Relaxed surfaces of SrLaZnSi2Cu (P3m1)

Miller indices refer to the conventional cell with roughly a = 4.2 Å, c = 8.5 Å. A slab's termination, or an adsorbate's site, needn't be the most stable one. Unless it was free, the lattice is the bulk crystal's, which may come from another functional.

A (0001) slab (2 Cu, 2 La, 4 Si, 2 Sr and 2 Zn atoms), relaxed in r2SCAN with the first 6 atoms held:
12
Lattice="4.2391 0 0 -2.1196 3.6712 0 0 0 30.7419" pbc="T T F"
Cu 2.12 1.224 12.01
Si 0 2.447 11.978
Sr 0 0 14.188
Si 2.12 1.224 16.553
Zn 0 2.447 16.561
La 0 0 18.756
Zn 0 2.447 7.685
Si 2.12 1.224 7.988
La 0 0 9.804
Cu 2.12 1.224 20.798
Si 0 2.447 20.79
Sr 0 0 22.818

A (0001) slab (4 Cu, 4 La, 8 Si, 4 Sr and 4 Zn atoms), relaxed in r2SCAN with the first 12 atoms held:
24
Lattice="4.2391 0 0 0 7.3424 0 0 0 33.107" pbc="T T F"
La 0 0 12.388
La 2.12 3.671 12.388
Si 0 2.447 14.343
Si 2.12 6.119 14.343
Cu 2.12 1.224 14.375
Cu 0 4.895 14.375
Sr 0 0 16.553
Sr 2.12 3.671 16.553
Si 2.12 1.224 18.919
Zn 0 2.447 18.926
Si 0 4.895 18.919
Zn 2.12 6.119 18.926
Sr 0 7.236 8.153
Si 2.12 1.223 10.066
Zn 0 2.493 10.079
Zn 2.12 6.063 10.225
Si 0 4.9 10.317
La 2.12 3.647 21.096
La 0 0.022 21.157
Si 2.12 6.119 22.926
Cu 2.12 1.193 23.133
Si 0 2.436 23.104
Cu 0 4.931 23.093
Sr 2.12 3.724 24.949

A (01-12) slab (5 Cu, 5 La, 10 Si, 5 Sr and 5 Zn atoms), relaxed in r2SCAN with the first 8 atoms held:
30
Lattice="4.2391 0 0 0 11.4098 0 0 0 27.936" pbc="T T F"
Cu 0 11.236 11.686
Zn 2.12 7.247 13.44
Si 0 1.377 13.579
La 2.12 10.502 13.901
Sr 0 4.644 14.03
Si 0 8.029 14.382
Cu 2.12 2.188 14.496
Zn 0 9.61 16.25
Zn 2.12 2.451 8.114
La 2.12 5.805 8.211
Si 0 7.918 8.168
Sr 0 11.189 8.441
Si 0 3.317 8.646
Cu 2.12 8.816 8.892
Zn 0 4.94 10.547
Si 2.12 10.428 10.768
La 0 8.135 11.143
Sr 2.12 2.286 11.251
Si 2.12 5.635 11.558
Si 2.12 3.762 16.439
La 0 1.49 16.694
Sr 2.12 7.012 16.801
Si 2.12 10.361 17.211
Cu 0 4.563 17.386
Zn 2.12 0.57 19.06
Si 0 6.181 19.202
La 2.12 3.682 19.648
Sr 0 9.44 19.553
Si 0 1.481 19.815
Cu 2.12 6.747 19.842

A (01-13) slab (5 Cu, 5 La, 10 Si, 5 Sr and 5 Zn atoms), relaxed in r2SCAN with the first 9 atoms held:
30
Lattice="4.2391 0 0 -2.1196 14.056 0 0 0 26.7127" pbc="T T F"
Si 0 9.074 12.05
Sr 0 5.687 12.382
Si 0 2.396 12.593
Cu 2.12 3.374 13.329
La 2.12 0.222 13.365
Zn 0 10.997 13.564
Si 2.12 11.951 14.331
Sr 2.12 8.564 14.663
Si 2.12 5.273 14.874
Sr 2.12 13.622 7.94
Si 2.12 10.55 8.299
La 0 8.51 8.761
Cu 0 11.588 8.812
Zn 0 5.244 9.214
Si 2.12 6.219 9.642
Sr 2.12 2.865 10.182
Si 0 13.658 10.215
Cu 0 0.559 10.979
Zn 2.12 8.182 11.192
La 2.12 11.411 11.175
La 0 3.029 15.703
Cu 0 6.229 15.71
Zn 2.12 13.856 15.894
Si 2.12 0.782 16.507
Sr 0 11.456 16.875
Si 0 8.238 17.121
Cu 2.12 8.916 17.67
Zn 2.12 2.682 18.127
La 2.12 5.872 18.104
Si 0 3.865 18.594

A (10-12) slab (5 Cu, 5 La, 10 Si, 5 Sr and 5 Zn atoms), relaxed in r2SCAN with the first 8 atoms held:
30
Lattice="4.2391 0 0 0 11.4098 0 0 0 27.9511" pbc="T T F"
Si 0 6.839 11.701
Si 2.12 10.809 13.44
Zn 0 5.27 13.579
Sr 0 1.879 13.926
La 2.12 7.737 14.055
Cu 0 10.046 14.397
Si 2.12 4.476 14.511
Si 0 8.447 16.25
Si 2.12 4.025 8.105
Zn 0 9.948 8.157
Sr 0 6.511 8.251
La 2.12 0.997 8.461
Cu 0 3.304 8.742
Si 2.12 9.069 8.803
Si 0 1.732 10.621
Zn 2.12 7.519 10.708
Sr 2.12 4.231 11.187
La 0 10.063 11.253
Cu 2.12 0.953 11.561
Zn 2.12 2.981 16.394
Sr 2.12 10.935 16.731
La 0 5.427 16.834
Cu 2.12 7.723 17.287
Si 0 2.216 17.355
Si 2.12 6.014 19.105
Zn 0 0.502 19.196
La 2.12 2.904 19.502
Sr 0 8.678 19.726
Cu 0 5.501 19.788
Si 2.12 11.11 19.941
